Relaxed point defects in InSiTe3 (P-31m)

Each is one defect in a periodic cell, named by the atoms that it adds and removes. Nearby atoms may have rearranged, and its site needn't be the most stable one. Unless it was free, the lattice is the bulk crystal's, which may come from another functional.

Ga in place of one Te atom (GaIn10Si10Te29, charge +3), loosely relaxed in HSE06:
50
Lattice="-3.5382 -6.1283 7.2124 -10.6146 6.1283 0 -10.6146 -6.1283 -7.2124" pbc="T T T"
Si -10.617 -6.005 -5.846
Te -15.472 -2.173 -5.385
Te -11.879 -3.953 -5.229
Ga -8.625 -4.887 -4.551
Te -19.858 -1.967 -2.098
Te -20.105 -6.276 -2.039
Te -9.333 -4.147 -2.036
Te -13.015 -10.141 -1.869
Te -16.567 -8.222 -1.887
Te -13.059 -6.135 -1.92
Te -5.822 -2.157 -1.926
Te -16.445 0.001 -1.876
Te -9.493 -0.04 -1.893
Te -16.578 -4.058 -1.838
Te -12.885 -2.116 -1.795
Te -12.89 2.065 -1.828
Si -10.634 -6.18 -1.28
Si -7.083 -0.117 -1.218
Si -17.773 -6.151 -1.148
Si -14.064 -0.017 -1.086
In -21.072 -3.975 -0.537
In -14.318 -8.096 -0.015
In -14.155 -4.125 0.019
In -6.908 -4.09 0.007
In -3.499 -2.079 0.024
In -17.583 -1.967 -0.046
In -3.554 1.963 -0.02
In -10.598 2.046 0.064
In -10.69 -1.798 0.151
Si -10.52 -6.141 1.039
Si -7.042 -0.065 1.085
Si -17.895 -6.16 1.161
Si -14.171 -0.025 1.217
Te -11.863 -8.239 1.666
Te -8.156 -6.217 1.826
Te -19.474 -4.291 1.848
Te -11.764 -4.127 1.835
Te -8.271 -2.148 1.796
Te -8.226 2.027 1.812
Te -15.48 -6.083 1.901
Te -15.331 -2.138 1.925
Te -4.659 -0.056 1.871
Te -4.669 -4.035 1.951
Te -11.795 0.076 2.022
Te -11.646 4.1 2.065
Te -9.317 -4.279 5.142
Te -12.913 -2.081 5.44
Te -5.768 -6.169 5.476
Si -13.994 0.017 6.27
In -10.424 -2.372 6.937

Ga in place of one Te atom (GaIn10Si10Te29, charge +2, atomic moments summing to 0.5 μB), relaxed in HSE06:
50
Lattice="-3.5382 -6.1283 7.2124 -10.6146 6.1283 0 -10.6146 -6.1283 -7.2124" pbc="T T T"
Si -10.529 -6.125 -5.847
Te -11.835 -4.05 -5.287
Te -15.537 -2.025 -5.291
Ga -17.787 -0.044 -4.585
Te -19.942 -1.879 -2.047
Te -13.03 -10.155 -1.86
Te -20.176 -6.138 -1.852
Te -13.072 -6.131 -1.857
Te -9.434 -4.007 -1.882
Te -12.997 -2.108 -1.917
Te -5.882 -2.129 -1.858
Te -9.49 0.01 -1.891
Te -12.963 2.072 -1.927
Te -16.577 -8.195 -1.825
Te -16.612 -4.04 -1.825
Te -16.566 0.055 -1.824
Si -10.658 -6.062 -1.172
Si -7.095 -0.052 -1.178
Si -14.128 -0.005 -1.191
Si -17.782 -6.124 -1.087
In -21.145 -3.804 -0.343
In -3.448 1.881 -0.059
In -14.155 -4.083 0.011
In -3.518 -2.071 0
In -17.673 -1.984 0.006
In -10.665 -2.022 -0.017
In -10.663 2.041 0.004
In -14.227 -8.15 0.062
In -7.125 -3.984 0.087
Si -10.612 -6.151 1.132
Si -14.188 0.003 1.118
Si -7.056 0.039 1.125
Si -17.779 -6.128 1.219
Te -11.762 -8.286 1.804
Te -8.245 2.159 1.797
Te -15.366 -6.1 1.919
Te -8.211 -6.15 1.862
Te -19.129 -4.12 1.9
Te -11.811 -4.091 1.896
Te -4.719 -4.037 1.893
Te -15.347 -2.092 1.881
Te -8.301 -1.987 1.922
Te -11.786 -0.024 1.854
Te -4.664 0.027 1.872
Te -11.792 4.046 1.939
Te -9.288 -4.241 5.162
Te -5.779 -6.208 5.37
Te -12.952 -2.086 5.369
Si -14.033 -0.009 6.258
In -10.469 -2.347 6.906

Ga in place of one Te atom (GaIn10Si10Te29, charge +1), loosely relaxed in HSE06:
50
Lattice="-3.5382 -6.1283 7.2124 -10.6146 6.1283 0 -10.6146 -6.1283 -7.2124" pbc="T T T"
In -14.041 -4.138 -7.184
Si -10.333 -6.134 -5.742
Te -15.483 -2.059 -5.45
Te -11.784 -4.065 -5.305
Ga -18.464 -0.789 -4.445
Te -20.136 -6.108 -1.97
Te -19.987 -1.887 -1.992
Te -16.526 -8.184 -1.917
Te -13.088 -6.125 -1.887
Te -16.601 -3.979 -1.885
Te -9.428 -4.013 -1.908
Te -12.999 -2.07 -1.91
Te -5.875 -2.081 -1.875
Te -9.506 0.04 -1.901
Te -13.002 2.086 -1.932
Te -13.016 -10.197 -1.815
Te -16.571 0.027 -1.819
Si -17.738 -6.107 -1.218
Si -10.686 -6.036 -1.177
Si -14.153 0.015 -1.157
Si -7.102 -0.014 -1.196
In -21.161 -3.884 -0.286
In -14.226 -8.16 0.048
In -14.167 -4.072 -0.035
In -7.083 -4.02 0.025
In -10.649 -1.997 -0.033
In -3.507 -2.02 0.021
In -10.701 2.087 -0.013
In -17.672 -2.016 0.073
Si -17.786 -6.116 1.088
Si -10.622 -6.128 1.124
Si -14.179 0.02 1.145
Si -7.056 0.05 1.11
Te -11.79 -8.24 1.813
Te -19.121 -4.118 1.821
Te -8.279 2.169 1.77
Te -15.399 -6.077 1.856
Te -8.227 -6.115 1.862
Te -11.817 -4.055 1.86
Te -4.726 -4.025 1.892
Te -15.318 -2.091 1.899
Te -8.299 -1.995 1.874
Te -11.773 -0.001 1.854
Te -4.688 0.036 1.89
Te -11.819 4.084 1.886
Te -9.269 -4.236 5.131
Te -5.814 -6.13 5.413
Te -12.974 -2.026 5.38
Si -14.093 0.002 6.374
In -10.453 -2.307 6.816

Ga in place of one Te atom (GaIn10Si10Te29, atomic moments summing to 0.6 μB), relaxed in HSE06:
50
Lattice="-3.5382 -6.1283 7.2124 -10.6146 6.1283 0 -10.6146 -6.1283 -7.2124" pbc="T T T"
In -14.155 -4.073 -7.195
Ga -19.006 0.071 -6.381
Si -10.785 -6.146 -6.051
Te -11.876 -4.039 -5.3
Te -15.264 -2.03 -5.265
Te -19.965 -6.105 -1.997
Te -16.457 -8.223 -1.88
Te -13.003 -6.154 -1.881
Te -9.434 -4.083 -1.888
Te -16.442 -4.04 -1.882
Te -20.031 -2.093 -1.878
Te -12.938 -2.067 -1.871
Te -5.939 -2.06 -1.853
Te -16.544 0.026 -1.886
Te -9.502 0.006 -1.862
Te -12.988 2.087 -1.865
Te -13.059 -10.308 -1.835
Si -17.631 -6.129 -1.179
Si -10.623 -6.147 -1.134
Si -14.15 0.003 -1.142
Si -7.121 0.021 -1.106
In -21.029 -8.179 0.01
In -14.096 -8.237 -0.01
In -14.1 -4.104 -0.003
In -7.101 -4.08 0.017
In -17.601 -2.019 -0.013
In -10.61 -2.026 0.025
In -10.602 2.082 0.002
In -20.899 -4.054 0.077
In -3.606 -2.064 0.051
Si -17.596 -6.129 1.128
Si -10.616 -6.158 1.166
Si -14.138 0.005 1.16
Si -7.107 0.032 1.196
Te -11.775 -8.243 1.909
Te -15.205 -6.159 1.856
Te -8.21 -6.154 1.864
Te -11.781 -4.06 1.898
Te -4.778 -4.093 1.919
Te -15.297 -2.081 1.893
Te -8.267 -2.07 1.913
Te -11.743 0.02 1.888
Te -4.712 0.028 1.904
Te -8.29 2.121 1.905
Te -11.882 4.014 1.93
Te -18.693 -4.038 1.968
Te -6.175 -6.144 5.301
Te -9.483 -4.029 5.329
Te -13.093 -2.003 5.347
Si -14.431 -0.017 6.08

Ga in place of one Te atom (GaIn10Si10Te29, charge -1), relaxed in HSE06:
50
Lattice="-3.5382 -6.1283 7.2124 -10.6146 6.1283 0 -10.6146 -6.1283 -7.2124" pbc="T T T"
In -14.131 -4.052 -7.177
In -17.564 -2.084 -7.105
Ga -18.885 0.01 -6.214
Si -10.676 -6.137 -6.05
Te -11.82 -4.052 -5.311
Te -15.205 -2.061 -5.237
Te -13.107 -10.236 -1.954
Te -20.04 -6.114 -1.973
Te -16.485 -8.198 -1.891
Te -12.992 -6.138 -1.887
Te -16.467 -4.059 -1.889
Te -9.425 -4.086 -1.888
Te -12.939 -2.069 -1.865
Te -5.917 -2.055 -1.85
Te -16.554 0.01 -1.895
Te -9.484 0.01 -1.853
Te -12.973 2.075 -1.872
Te -20.073 -2.124 -1.822
Si -17.702 -6.132 -1.186
Si -14.16 0.006 -1.155
Si -10.621 -6.139 -1.114
Si -7.107 0.011 -1.077
In -14.093 -8.254 -0.042
In -14.126 -4.107 -0.007
In -7.087 -4.094 0.013
In -3.562 -2.056 0.048
In -17.631 -2.049 -0.018
In -10.611 -2.002 0.03
In -10.559 2.123 -0.006
In -21.024 -4.051 0.157
Si -17.626 -6.126 1.12
Si -14.14 0.001 1.146
Si -10.621 -6.114 1.185
Si -7.1 -0.014 1.225
Te -15.221 -6.165 1.821
Te -8.215 -6.157 1.876
Te -4.771 -4.092 1.902
Te -11.789 -4.01 1.886
Te -15.325 -2.069 1.881
Te -8.264 -2.118 1.911
Te -4.699 0.005 1.917
Te -11.75 0.056 1.878
Te -11.833 4.042 1.915
Te -11.811 -8.154 1.955
Te -18.682 -4.022 1.97
Te -8.295 2.031 1.982
Te -13.159 -2.053 5.236
Te -6.119 -6.122 5.364
Te -9.496 -4.009 5.403
Si -14.326 -0.004 6.063

Ga in place of one Te atom (GaIn10Si10Te29, charge -3), relaxed in HSE06:
50
Lattice="-3.5382 -6.1283 7.2124 -10.6146 6.1283 0 -10.6146 -6.1283 -7.2124" pbc="T T T"
Si -10.364 -6.117 -6.055
Te -11.782 -4.112 -5.415
Te -15.2 -2.051 -5.276
Ga -18.624 0.003 -4.992
Te -13.112 -10.202 -2.095
Te -19.957 -6.151 -2.131
Te -16.441 -8.184 -1.908
Te -12.977 -6.131 -1.901
Te -16.45 -4.06 -1.909
Te -9.421 -4.103 -1.932
Te -12.943 -2.061 -1.896
Te -5.9 -2.026 -1.865
Te -16.562 -0.02 -1.92
Te -9.46 0.028 -1.865
Te -12.968 2.068 -1.886
Te -20.126 -2.178 -1.819
Si -17.68 -6.135 -1.199
Si -14.165 0.003 -1.165
Si -10.605 -6.166 -1.135
Si -7.078 0.05 -1.084
In -17.71 -10.134 0.006
In -14.071 -8.278 -0.047
In -21.384 -4.407 0.039
In -14.14 -4.107 -0.009
In -7.063 -4.113 -0.026
In -17.753 -2.116 -0.038
In -10.599 -2.01 -0.024
In -3.516 -2.01 0.011
In -10.521 2.149 -0.029
In -21.419 -7.876 0.069
Si -17.624 -6.124 1.11
Si -14.139 -0.012 1.133
Si -10.636 -6.128 1.167
Si -7.112 -0.006 1.217
Te -15.21 -6.168 1.796
Te -11.777 -3.995 1.849
Te -15.379 -2.058 1.845
Te -11.749 0.046 1.849
Te -11.767 4.117 1.801
Te -8.232 -6.16 1.864
Te -18.734 -4.056 1.921
Te -4.753 -4.086 1.865
Te -8.25 -2.142 1.865
Te -4.704 -0.001 1.9
Te -11.831 -8.146 1.958
Te -8.321 2.015 1.991
Te -13.163 -2.049 5.124
Te -6.036 -6.088 5.358
Te -9.54 -3.937 5.452
Si -14.227 0.019 6.064

Ga in place of one Te atom (GaIn10Si10Te29, charge -2, atomic moments summing to 0.6 μB), relaxed in HSE06:
50
Lattice="-3.5382 -6.1283 7.2124 -10.6146 6.1283 0 -10.6146 -6.1283 -7.2124" pbc="T T T"
Si -10.416 -6.114 -5.95
Te -11.832 -4.084 -5.39
Te -15.28 -2.016 -5.323
Ga -18.637 -0.008 -4.883
Te -19.914 -6.145 -2.179
Te -13.07 -10.234 -2.006
Te -16.424 -8.196 -1.907
Te -12.984 -6.142 -1.898
Te -9.409 -4.108 -1.933
Te -16.435 -4.041 -1.907
Te -12.951 -2.055 -1.898
Te -5.9 -2.015 -1.873
Te -16.558 -0.004 -1.905
Te -9.466 0.028 -1.864
Te -12.982 2.086 -1.892
Te -20.1 -2.17 -1.843
Si -17.639 -6.127 -1.207
Si -14.158 0.01 -1.155
Si -10.601 -6.175 -1.148
Si -7.079 0.066 -1.105
In -17.716 -10.16 -0.006
In -14.082 -8.258 -0.025
In -21.314 -7.866 0.003
In -21.324 -4.461 -0.011
In -14.119 -4.105 -0.011
In -7.062 -4.085 -0.021
In -17.743 -2.092 -0.031
In -10.601 -2.029 -0.027
In -3.543 -2.01 0.021
In -10.573 2.126 -0.015
Si -17.613 -6.118 1.102
Si -14.134 -0.017 1.144
Si -10.618 -6.176 1.155
Si -7.11 0.042 1.196
Te -15.214 -6.155 1.832
Te -11.819 4.103 1.833
Te -11.807 -8.229 1.921
Te -8.217 -6.144 1.868
Te -18.81 -4.083 1.892
Te -11.767 -4.051 1.853
Te -4.745 -4.092 1.877
Te -15.354 -2.079 1.856
Te -8.268 -2.087 1.874
Te -11.737 0.009 1.869
Te -4.711 0.025 1.904
Te -8.317 2.107 1.937
Te -13.077 -2.016 5.244
Te -6.001 -6.108 5.361
Te -9.506 -3.947 5.393
Si -14.228 0.017 6.164
